Relaxed structures: Fd-3m ScNi2(100) on P3121 GeO2(10-11)

3 cells of ScNi2(100) on 2 of GeO2(10-11), with [011] along [1-210]; the film is strained by +1.9% and −2.4% in the plane and +0.4% along its normal. The learned potential PET-MAD placed the film on the substrate, for up to three pairs of terminations. DFT then relaxed up to 6 Å on each side of the interface, with the rest of the substrate held and the rest of the film rigid, and the same atoms of each slab alone.

The interface (36 Ge, 42 Ni, 72 O and 21 Sc atoms), relaxed in r2SCAN+rVV10:
171
Lattice="4.9275 0 0 0 14.1621 0 0 0 44.8" pbc="T T F"
O 1.524 1.927 6.624
O 3.988 9.008 6.624
O 4.482 4.033 7.333
O 2.019 11.114 7.333
Ge 0.605 2.662 7.775
Ge 3.069 9.743 7.775
O 2.32 5.785 7.919
O 4.783 12.866 7.919
Ge 3.925 5.257 8.371
Ge 1.462 12.338 8.371
O 4.749 6.808 8.469
O 2.285 13.889 8.469
Ge 1.492 7.062 8.723
Ge 3.956 14.143 8.723
O 4.391 1.62 8.78
O 1.927 8.701 8.78
O 1.402 3.348 9.26
O 3.866 10.428 9.26
O 3.895 4.797 10.081
O 1.431 11.878 10.081
O 1.803 6.716 10.677
O 4.267 13.797 10.677
Ge 1.156 2.746 10.853
Ge 3.62 9.827 10.853
O 2.004 1.218 11.153
O 4.468 8.299 11.153
Ge 2.807 5.279 11.315
Ge 0.343 12.361 11.315
O 4.503 2.464 11.539
O 2.039 9.545 11.539
Ge 3.618 1 11.741
Ge 1.154 8.081 11.741
O 1.726 4.053 11.885
O 4.19 11.134 11.885
O 3.76 5.784 12.672
O 1.296 12.865 12.672
O 3.76 0.464 13.383
O 1.296 7.545 13.383
O 1.726 2.195 14.17
O 4.19 9.276 14.17
Ge 3.564 5.299 14.345
Ge 1.1 12.38 14.345
O 4.369 3.769 14.634
O 1.905 10.85 14.634
Ge 2.727 0.869 14.73
Ge 0.264 7.95 14.73
O 1.905 5.05 14.826
O 4.369 12.131 14.826
Ge 1.1 3.521 15.116
Ge 3.564 10.602 15.116
O 4.19 6.625 15.29
O 1.726 13.706 15.29
O 3.76 1.275 16.077
O 1.296 8.356 16.077
O 1.296 3.035 16.788
O 3.76 10.116 16.788
O 4.19 4.766 17.575
O 1.726 11.847 17.575
Ge 3.564 0.789 17.75
Ge 1.1 7.871 17.75
O 1.905 6.341 18.04
O 4.369 13.422 18.04
Ge 0.264 3.441 18.136
Ge 2.727 10.522 18.136
O 1.905 0.541 18.232
O 4.369 7.622 18.232
Ge 3.564 6.092 18.521
Ge 1.1 13.173 18.521
O 4.19 2.115 18.696
O 1.726 9.196 18.696
O 1.296 3.846 19.483
O 3.76 10.927 19.483
O 3.76 5.607 20.194
O 1.296 12.688 20.194
O 1.787 7.346 21.078
Ge 1.123 3.365 21.156
Ge 3.625 10.444 21.158
O 4.259 0.263 21.26
O 1.934 1.851 21.512
O 4.418 8.909 21.479
O 4.379 3.143 21.569
Ge 2.777 5.993 21.572
O 1.966 10.207 21.634
Ge 0.371 13.066 21.623
Ge 3.589 1.658 22.049
Ge 1.15 8.699 21.971
O 1.777 4.668 22.108
O 4.317 11.711 22.119
O 1.609 13.359 22.827
O 3.869 6.254 22.92
O 1.374 8.362 23.668
O 3.68 1.528 23.789
Ge 3.511 5.678 24.535
Ge 1.325 13.252 24.542
O 1.182 3.165 24.619
O 4.555 12.982 24.744
O 3.812 3.972 24.919
O 4.067 9.587 24.873
Ge 2.648 2.336 24.954
Ge 0.299 8.345 25.043
O 1.923 5.956 25.062
O 1.801 0.594 25.327
O 4.521 6.781 25.54
O 2.223 12.034 25.468
Ge 0.298 3.591 26.182
Sc 2.76 10.14 26.162
O 1.436 8.532 26.429
Ge 3.877 12.79 26.407
O 2.696 2.474 26.778
Sc 1.45 6.302 26.903
Sc 1.668 0.821 27.361
Ni 4.384 2.215 27.917
Ni 4.547 4.705 28.071
Ni 4.099 7.02 28.217
Ni 4.273 11.54 28.193
Ni 4.221 13.995 28.215
Ni 4.14 9.253 28.3
Sc 1.983 3.529 28.635
Sc 1.725 8.504 28.838
Sc 1.832 12.475 28.934
Ni 0.62 1.06 29.779
Ni 3.065 1.13 29.794
Ni 3.077 5.667 29.753
Ni 0.668 5.894 29.773
Ni 0.534 10.505 29.937
Ni 3.073 10.503 29.936
Sc 4.395 3.398 30.506
Sc 4.242 8.072 30.647
Sc 4.306 12.928 30.683
Ni 1.85 2.273 31.49
Ni 1.833 4.611 31.485
Ni 1.884 6.958 31.498
Ni 1.845 14.061 31.479
Ni 1.809 9.309 31.562
Ni 1.821 11.684 31.567
Sc 4.306 1.121 32.38
Sc 4.311 5.728 32.374
Sc 4.289 10.499 32.4
Ni 0.607 3.429 33.219
Ni 3.071 3.429 33.22
Ni 0.607 8.149 33.219
Ni 3.071 8.149 33.22
Ni 0.607 12.87 33.219
Ni 3.071 12.87 33.22
Sc 1.84 1.068 34.061
Sc 1.84 5.789 34.061
Sc 1.84 10.51 34.061
Ni 4.304 2.255 34.92
Ni 4.304 4.6 34.922
Ni 4.304 6.976 34.92
Ni 4.304 9.321 34.922
Ni 4.304 11.697 34.92
Ni 4.304 14.041 34.922
Sc 1.841 3.429 35.818
Sc 1.841 8.149 35.818
Sc 1.841 12.87 35.818
Ni 0.604 1.069 36.576
Ni 3.075 1.069 36.577
Ni 0.604 5.79 36.576
Ni 3.075 5.79 36.577
Ni 0.604 10.51 36.576
Ni 3.075 10.511 36.577
Sc 4.303 3.428 37.591
Sc 4.303 8.149 37.591
Sc 4.303 12.869 37.591
Ni 1.84 2.285 38.161
Ni 1.84 4.576 38.16
Ni 1.84 7.006 38.161
Ni 1.84 9.297 38.16
Ni 1.84 11.726 38.161
Ni 1.84 14.018 38.16

The strained slab of Fd-3m ScNi2(100) alone (42 Ni and 21 Sc atoms), relaxed in r2SCAN+rVV10:
63
Lattice="4.9275 0 0 0 14.1621 0 0 0 24" pbc="T T F"
Sc 1.876 1.082 6.575
Sc 1.876 5.803 6.575
Sc 1.876 10.524 6.575
Ni 4.339 2.312 7.372
Ni 4.341 4.574 7.373
Ni 4.339 7.033 7.372
Ni 4.341 9.295 7.373
Ni 4.339 11.753 7.372
Ni 4.341 14.016 7.373
Sc 1.876 3.443 8.339
Sc 1.876 8.164 8.339
Sc 1.876 12.884 8.339
Ni 0.649 1.084 9.006
Ni 3.103 1.083 9.006
Ni 0.649 5.804 9.006
Ni 3.103 5.803 9.006
Ni 0.649 10.525 9.006
Ni 3.103 10.524 9.006
Sc 4.34 3.444 9.917
Sc 4.34 8.164 9.917
Sc 4.34 12.885 9.917
Ni 1.876 2.255 10.767
Ni 1.876 4.633 10.767
Ni 1.876 6.975 10.767
Ni 1.876 9.354 10.767
Ni 1.876 11.696 10.767
Ni 1.876 14.075 10.767
Sc 4.34 1.083 11.642
Sc 4.34 5.804 11.642
Sc 4.34 10.525 11.642
Ni 0.643 3.444 12.472
Ni 3.107 3.444 12.472
Ni 0.643 8.165 12.472
Ni 3.107 8.165 12.472
Ni 0.643 12.886 12.472
Ni 3.107 12.885 12.472
Sc 1.876 1.084 13.314
Sc 1.876 5.804 13.314
Sc 1.876 10.525 13.314
Ni 4.34 2.27 14.173
Ni 4.34 4.615 14.174
Ni 4.34 6.991 14.173
Ni 4.34 9.336 14.174
Ni 4.34 11.712 14.173
Ni 4.34 14.057 14.174
Sc 1.877 3.444 15.071
Sc 1.877 8.165 15.071
Sc 1.877 12.885 15.071
Ni 0.64 1.084 15.829
Ni 3.111 1.084 15.83
Ni 0.64 5.805 15.829
Ni 3.111 5.805 15.83
Ni 0.64 10.525 15.829
Ni 3.111 10.526 15.83
Sc 4.339 3.443 16.843
Sc 4.339 8.164 16.843
Sc 4.339 12.885 16.843
Ni 1.876 2.3 17.414
Ni 1.876 4.592 17.413
Ni 1.876 7.021 17.414
Ni 1.876 9.312 17.413
Ni 1.876 11.742 17.414
Ni 1.876 14.033 17.413

The interface (36 Ge, 42 Ni, 72 O and 21 Sc atoms), relaxed in r2SCAN+rVV10:
171
Lattice="4.9275 0 0 0 14.1621 0 0 0 46.08" pbc="T T F"
O 1.524 1.927 7.085
O 3.988 9.008 7.085
O 4.482 4.033 7.793
O 2.019 11.114 7.793
Ge 0.605 2.662 8.235
Ge 3.069 9.743 8.235
O 2.32 5.785 8.38
O 4.783 12.866 8.38
Ge 3.925 5.257 8.831
Ge 1.462 12.338 8.831
O 4.749 6.808 8.929
O 2.285 13.889 8.929
O 4.391 1.62 9.24
Ge 1.492 7.062 9.183
O 1.927 8.701 9.24
Ge 3.956 14.143 9.183
O 1.402 3.348 9.72
O 3.866 10.428 9.72
O 3.895 4.797 10.541
O 1.431 11.878 10.541
O 1.803 6.716 11.137
O 4.267 13.797 11.137
Ge 1.156 2.746 11.313
Ge 3.62 9.827 11.313
O 2.004 1.218 11.613
O 4.468 8.299 11.613
Ge 2.807 5.279 11.775
Ge 0.343 12.361 11.775
O 4.503 2.464 12
O 2.039 9.545 12
Ge 3.618 1 12.202
Ge 1.154 8.081 12.202
O 1.726 4.053 12.345
O 4.19 11.134 12.345
O 3.76 5.784 13.132
O 1.296 12.865 13.132
O 3.76 0.464 13.843
O 1.296 7.545 13.843
O 1.726 2.195 14.63
O 4.19 9.276 14.63
Ge 3.564 5.299 14.805
Ge 1.1 12.38 14.805
O 4.369 3.769 15.095
O 1.905 10.85 15.095
Ge 2.727 0.869 15.191
Ge 0.264 7.95 15.191
O 1.905 5.05 15.286
O 4.369 12.131 15.286
Ge 1.1 3.521 15.576
Ge 3.564 10.602 15.576
O 4.19 6.625 15.751
O 1.726 13.706 15.751
O 3.76 1.275 16.538
O 1.296 8.356 16.538
O 1.296 3.035 17.249
O 3.76 10.116 17.249
O 4.19 4.766 18.036
O 1.726 11.847 18.036
Ge 3.564 0.789 18.211
Ge 1.1 7.871 18.211
O 1.905 6.341 18.5
O 4.369 13.422 18.5
Ge 0.264 3.441 18.596
Ge 2.727 10.522 18.596
O 1.905 0.541 18.692
O 4.369 7.622 18.692
Ge 3.564 6.092 18.981
Ge 1.1 13.173 18.981
O 4.19 2.115 19.156
O 1.726 9.196 19.156
O 1.296 3.846 19.943
O 3.76 10.927 19.943
O 3.76 5.607 20.654
O 1.296 12.688 20.654
O 4.21 0.241 21.417
O 1.726 7.282 21.408
Ge 1.046 3.342 21.598
Ge 3.564 10.448 21.609
O 1.839 1.802 21.875
O 4.354 8.902 21.859
Ge 2.711 5.955 22.017
O 1.887 10.196 21.994
Ge 0.274 13.084 22.015
O 4.312 3.09 22.057
Ge 3.507 1.557 22.314
Ge 1.105 8.659 22.265
O 4.175 11.777 22.543
O 1.697 4.633 22.555
O 3.661 6.296 23.439
O 1.309 13.409 23.395
O 3.636 1.039 23.963
O 1.295 8.277 23.956
O 4.038 10.042 24.72
Ge 3.308 5.98 25.141
Ge 1.08 13.018 25.086
Ge 0.19 8.749 25.196
Ge 2.933 1.504 25.48
O 2 2.948 25.646
O 4.328 12.851 25.571
O 1.813 11.526 25.68
O 1.738 6.154 25.757
O 4.188 7.396 25.893
O 1.782 0.204 26.029
O 4.267 4.784 25.962
Ge 3.558 11.128 26.108
O 4.285 1.609 26.548
O 0.967 9.102 26.726
Sc 0.479 5.916 27.195
Ni 4.391 3.433 27.517
Ge 1.907 3.471 27.481
Ni 4.27 12.742 27.672
Sc 0.614 0.901 27.849
Ni 4.446 8.372 27.831
Sc 0.99 10.688 27.958
Ni 2.982 2.235 29.181
Ni 3.051 4.702 29.155
Ni 3.127 7.035 29.265
Ni 3.061 11.709 29.298
Ni 3.106 14.003 29.303
Ni 3.043 9.326 29.357
Sc 0.528 3.54 29.861
Sc 0.659 8.081 29.984
Sc 0.602 12.911 30.084
Ni 1.777 1.083 30.847
Ni 4.269 1.149 30.87
Ni 1.806 5.796 30.881
Ni 4.236 5.78 30.927
Ni 4.245 10.535 30.946
Ni 1.749 10.552 30.891
Sc 3.001 3.445 31.654
Sc 3.068 8.167 31.716
Sc 3.04 12.905 31.737
Ni 0.565 2.286 32.565
Ni 0.566 4.637 32.591
Ni 0.579 6.99 32.589
Ni 0.576 9.353 32.601
Ni 0.566 11.713 32.608
Ni 0.561 14.088 32.596
Sc 3.029 1.094 33.467
Sc 3.029 5.815 33.467
Sc 3.029 10.535 33.467
Ni 1.802 3.455 34.286
Ni 4.249 3.455 34.29
Ni 1.802 8.175 34.286
Ni 4.249 8.175 34.29
Ni 1.802 12.896 34.286
Ni 4.249 12.896 34.29
Sc 0.565 1.118 35.113
Sc 0.565 5.839 35.113
Sc 0.565 10.56 35.113
Ni 3.026 2.26 36.015
Ni 3.025 4.625 36.021
Ni 3.026 6.981 36.015
Ni 3.025 9.346 36.021
Ni 3.026 11.701 36.015
Ni 3.025 14.066 36.021
Sc 0.565 3.522 36.8
Sc 0.565 8.243 36.8
Sc 0.565 12.963 36.8
Ni 1.76 1.091 37.693
Ni 4.293 1.092 37.69
Ni 1.76 5.812 37.693
Ni 4.293 5.813 37.69
Ni 1.76 10.533 37.693
Ni 4.293 10.534 37.69
Sc 3.028 3.51 38.538
Sc 3.028 8.231 38.538
Sc 3.028 12.951 38.538
Ni 0.566 2.685 39.009
Ni 0.566 7.406 39.009
Ni 0.566 12.126 39.009

The strained slab of Fd-3m ScNi2(100) alone (42 Ni and 21 Sc atoms), relaxed in r2SCAN+rVV10:
63
Lattice="4.9275 0 0 0 14.1621 0 0 0 25.6" pbc="T T F"
Ni 4.567 3.46 7.223
Ni 4.569 8.181 7.223
Ni 4.568 12.901 7.223
Sc 0.688 1.102 7.63
Sc 0.69 5.823 7.629
Sc 0.694 10.543 7.629
Ni 3.01 2.313 8.546
Ni 3.011 4.609 8.547
Ni 3.011 7.034 8.546
Ni 3.012 9.33 8.547
Ni 3.011 11.755 8.546
Ni 3.01 14.051 8.547
Sc 0.608 3.464 9.457
Sc 0.608 8.185 9.458
Sc 0.607 12.905 9.457
Ni 1.787 1.102 10.209
Ni 4.239 1.103 10.198
Ni 1.787 5.823 10.209
Ni 4.24 5.823 10.198
Ni 1.788 10.544 10.21
Ni 4.241 10.544 10.198
Sc 3.045 3.464 11.103
Sc 3.046 8.185 11.103
Sc 3.045 12.906 11.103
Ni 0.548 2.278 11.939
Ni 0.548 4.655 11.946
Ni 0.548 6.999 11.94
Ni 0.548 9.376 11.947
Ni 0.548 11.719 11.94
Ni 0.548 14.096 11.947
Sc 3.01 1.105 12.821
Sc 3.01 5.826 12.821
Sc 3.01 10.547 12.821
Ni 1.783 3.466 13.639
Ni 4.229 3.466 13.643
Ni 1.783 8.187 13.639
Ni 4.229 8.187 13.643
Ni 1.783 12.907 13.639
Ni 4.229 12.908 13.643
Sc 0.546 1.13 14.466
Sc 0.546 5.851 14.466
Sc 0.546 10.571 14.466
Ni 3.007 2.272 15.369
Ni 3.006 4.637 15.374
Ni 3.007 6.992 15.369
Ni 3.006 9.357 15.374
Ni 3.007 11.713 15.369
Ni 3.006 14.078 15.374
Sc 0.545 3.534 16.153
Sc 0.545 8.254 16.153
Sc 0.545 12.975 16.153
Ni 1.74 1.103 17.046
Ni 4.273 1.104 17.043
Ni 1.74 5.824 17.046
Ni 4.273 5.825 17.043
Ni 1.74 10.544 17.046
Ni 4.273 10.545 17.043
Sc 3.009 3.521 17.892
Sc 3.009 8.242 17.892
Sc 3.009 12.963 17.892
Ni 0.546 2.696 18.362
Ni 0.546 7.417 18.362
Ni 0.546 12.138 18.362

The interface (36 Ge, 42 Ni, 72 O and 21 Sc atoms), relaxed in r2SCAN+rVV10:
171
Lattice="4.9275 0 0 0 14.1621 0 0 0 44.8" pbc="T T F"
O 1.524 1.927 6.536
O 3.988 9.008 6.536
O 4.482 4.033 7.245
O 2.019 11.114 7.245
Ge 0.605 2.662 7.686
Ge 3.069 9.743 7.686
O 2.32 5.785 7.831
O 4.783 12.866 7.831
Ge 3.925 5.257 8.283
Ge 1.462 12.338 8.283
O 4.749 6.808 8.381
O 2.285 13.889 8.381
Ge 1.492 7.062 8.634
Ge 3.956 14.143 8.634
O 4.391 1.62 8.691
O 1.927 8.701 8.691
O 1.402 3.348 9.172
O 3.866 10.428 9.172
O 3.895 4.797 9.992
O 1.431 11.878 9.992
O 1.803 6.716 10.588
O 4.267 13.797 10.588
Ge 1.156 2.746 10.765
Ge 3.62 9.827 10.765
O 2.004 1.218 11.064
O 4.468 8.299 11.064
Ge 2.807 5.279 11.227
Ge 0.343 12.361 11.227
O 4.503 2.464 11.451
O 2.039 9.545 11.451
Ge 3.618 1 11.653
Ge 1.154 8.081 11.653
O 1.726 4.053 11.797
O 4.19 11.134 11.797
O 3.76 5.784 12.584
O 1.296 12.865 12.584
O 3.76 0.464 13.295
O 1.296 7.545 13.295
O 1.726 2.195 14.082
O 4.19 9.276 14.082
Ge 3.564 5.299 14.257
Ge 1.1 12.38 14.257
O 4.369 3.769 14.546
O 1.905 10.85 14.546
Ge 2.727 0.869 14.642
Ge 0.264 7.95 14.642
O 1.905 5.05 14.738
O 4.369 12.131 14.738
Ge 1.1 3.521 15.027
Ge 3.564 10.602 15.027
O 4.19 6.625 15.202
O 1.726 13.706 15.202
O 3.76 1.275 15.989
O 1.296 8.356 15.989
O 1.296 3.035 16.7
O 3.76 10.116 16.7
O 4.19 4.766 17.487
O 1.726 11.847 17.487
Ge 3.564 0.789 17.662
Ge 1.1 7.871 17.662
Ge 0.264 3.441 18.047
O 1.905 6.341 17.951
Ge 2.727 10.522 18.047
O 4.369 13.422 17.951
O 1.905 0.541 18.143
O 4.369 7.622 18.143
Ge 3.564 6.092 18.433
Ge 1.1 13.173 18.433
O 4.19 2.115 18.608
O 1.726 9.196 18.608
O 1.296 3.846 19.394
O 3.76 10.927 19.394
O 3.76 5.607 20.106
O 1.296 12.688 20.106
O 1.667 7.315 20.814
O 4.231 0.233 20.964
Ge 1.091 3.344 21.061
Ge 3.544 10.424 21.057
O 4.34 8.886 21.294
O 1.891 1.815 21.393
Ge 2.671 6.012 21.418
O 4.35 3.093 21.48
O 1.886 10.167 21.535
Ge 0.294 13.044 21.483
Ge 3.563 1.579 21.834
Ge 1.067 8.638 21.775
O 1.71 4.674 21.986
O 4.192 11.734 21.985
O 1.416 13.318 22.804
O 3.47 6.543 22.869
O 3.724 1.18 23.534
O 1.182 8.144 23.453
O 4.046 9.975 24.209
O 1.758 3.062 24.41
O 4.503 4.503 24.392
Ge 3.462 5.878 24.49
Ge 1.05 13.004 24.491
O 4.264 12.751 24.652
Ge 2.585 1.593 24.776
Ge 0.175 8.692 24.761
O 1.449 0.337 25.322
O 1.867 11.625 25.265
O 4.169 7.279 25.364
Ge 3.683 11.244 25.448
O 2.029 5.608 25.521
Ge 0.796 4.027 25.631
O 1.098 9.076 26.188
O 3.363 1.653 26.359
Ni 4.596 2.748 27.343
Ni 4.215 7.381 27.345
Ni 4.365 0.335 27.44
Ni 4.127 9.758 27.353
Sc 1.653 10.605 27.405
Ni 4.492 5.032 27.499
Ni 4.289 12.103 27.515
Sc 1.904 6.224 27.601
Sc 1.92 1.424 27.871
Ni 2.995 8.505 29.039
Ni 0.66 13.292 29.043
Ni 0.743 3.797 29.08
Ni 3.176 3.805 29.118
Ni 0.479 8.506 29.08
Ni 3.127 13.323 29.112
Sc 4.209 10.884 29.698
Sc 4.385 1.458 29.807
Sc 4.305 6.182 29.753
Ni 1.859 0.291 30.736
Ni 1.91 2.634 30.74
Ni 1.891 5.008 30.737
Ni 1.82 7.352 30.703
Ni 1.794 9.728 30.671
Ni 1.839 12.089 30.706
Sc 4.349 3.833 31.564
Sc 4.305 8.554 31.55
Sc 4.327 13.227 31.563
Ni 0.641 1.466 32.436
Ni 3.107 1.461 32.433
Ni 0.627 6.185 32.426
Ni 3.092 6.203 32.427
Ni 0.613 10.9 32.404
Ni 3.077 10.884 32.406
Sc 1.86 3.824 33.235
Sc 1.86 8.545 33.235
Sc 1.86 13.266 33.235
Ni 4.324 0.277 34.127
Ni 4.324 2.649 34.126
Ni 4.324 4.997 34.127
Ni 4.324 7.369 34.126
Ni 4.324 9.718 34.127
Ni 4.324 12.09 34.126
Sc 1.859 1.463 34.965
Sc 1.859 6.184 34.965
Sc 1.859 10.905 34.965
Ni 0.618 3.822 35.877
Ni 3.094 3.825 35.872
Ni 0.618 8.542 35.877
Ni 3.094 8.546 35.872
Ni 0.618 13.263 35.877
Ni 3.094 13.266 35.872
Sc 4.322 1.46 36.552
Sc 4.322 6.181 36.552
Sc 4.322 10.901 36.552
Ni 1.859 0.324 37.509
Ni 1.866 2.6 37.507
Ni 1.859 5.045 37.509
Ni 1.866 7.32 37.507
Ni 1.859 9.766 37.509
Ni 1.866 12.041 37.507
Sc 4.322 3.818 38.308
Sc 4.322 8.538 38.308
Sc 4.322 13.259 38.308

The strained slab of Fd-3m ScNi2(100) alone (42 Ni and 21 Sc atoms), relaxed in r2SCAN+rVV10:
63
Lattice="4.9275 0 0 0 14.1621 0 0 0 24" pbc="T T F"
Ni 4.311 0.3 6.569
Ni 4.311 2.607 6.569
Ni 4.311 5.02 6.569
Ni 4.311 7.328 6.569
Ni 4.311 9.741 6.569
Ni 4.311 12.048 6.569
Sc 1.848 1.452 7.118
Sc 1.848 6.173 7.118
Sc 1.848 10.894 7.118
Ni 0.611 3.813 8.147
Ni 3.084 3.813 8.147
Ni 0.611 8.534 8.147
Ni 3.084 8.534 8.147
Ni 0.611 13.255 8.147
Ni 3.084 13.255 8.147
Sc 4.311 1.453 8.912
Sc 4.311 6.174 8.912
Sc 4.311 10.895 8.912
Ni 1.847 0.266 9.805
Ni 1.848 2.639 9.805
Ni 1.847 4.987 9.805
Ni 1.847 7.36 9.805
Ni 1.847 9.708 9.805
Ni 1.848 12.081 9.805
Sc 4.311 3.813 10.701
Sc 4.311 8.534 10.701
Sc 4.311 13.255 10.701
Ni 0.619 1.453 11.518
Ni 3.077 1.453 11.518
Ni 0.619 6.174 11.518
Ni 3.077 6.173 11.518
Ni 0.619 10.894 11.518
Ni 3.077 10.894 11.518
Sc 1.847 3.814 12.341
Sc 1.847 8.535 12.341
Sc 1.847 13.256 12.341
Ni 4.312 0.267 13.233
Ni 4.311 2.639 13.232
Ni 4.312 4.987 13.233
Ni 4.311 7.359 13.232
Ni 4.312 9.708 13.233
Ni 4.311 12.08 13.232
Sc 1.846 1.453 14.071
Sc 1.846 6.174 14.071
Sc 1.846 10.895 14.071
Ni 0.606 3.811 14.983
Ni 3.081 3.815 14.978
Ni 0.606 8.532 14.983
Ni 3.081 8.535 14.978
Ni 0.606 13.253 14.983
Ni 3.081 13.256 14.978
Sc 4.309 1.45 15.658
Sc 4.309 6.17 15.658
Sc 4.309 10.891 15.658
Ni 1.847 0.314 16.616
Ni 1.854 2.59 16.613
Ni 1.847 5.035 16.616
Ni 1.854 7.31 16.613
Ni 1.847 9.755 16.616
Ni 1.854 12.031 16.613
Sc 4.309 3.807 17.415
Sc 4.309 8.528 17.415
Sc 4.309 13.249 17.415
